Relaxed crystal structures

Au4GeO4 (P42/n), relaxed in r2SCAN:
{"group": "P4_2/n", "origin": 2, "cell": {"a": 7.276, "c": 5.342}, "sites": [["Au", "8g", 0.0748, 0.6373, 0.1721], ["Ge", "2a", 0.25, 0.25, 0.25], ["O", "8g", 0.052, 0.1865, 0.0769]]}

Ag4GeO4 (P42/n), relaxed in r2SCAN:
{"group": "P4_2/n", "origin": 2, "cell": {"a": 7.677, "c": 4.641}, "sites": [["Ag", "8g", 0.0777, 0.6377, 0.2089], ["Ge", "2a", 0.25, 0.25, 0.25], ["O", "8g", 0.0707, 0.1838, 0.04]]}

Au4SiO4 (P42/n), relaxed in r2SCAN:
{"group": "P4_2/n", "origin": 2, "cell": {"a": 6.947, "c": 5.526}, "sites": [["Au", "8g", 0.0652, 0.6421, 0.1723], ["Si", "2a", 0.25, 0.25, 0.25], ["O", "8g", 0.0616, 0.185, 0.0889]]}

Au4SnO4 (P42/n), relaxed in r2SCAN:
{"group": "P4_2/n", "origin": 2, "cell": {"a": 7.786, "c": 5.08}, "sites": [["Au", "8g", 0.0851, 0.6336, 0.1803], ["Sn", "2a", 0.25, 0.25, 0.25], ["O", "8g", 0.0368, 0.1927, 0.0571]]}

Ag4SiO4 (P42/n), relaxed in HSEsol:
{"group": "P4_2/n", "origin": 2, "cell": {"a": 7.297, "c": 4.864}, "sites": [["Ag", "8g", 0.0666, 0.6364, 0.209], ["Si", "2a", 0.25, 0.25, 0.25], ["O", "8g", 0.0755, 0.191, 0.0602]]}
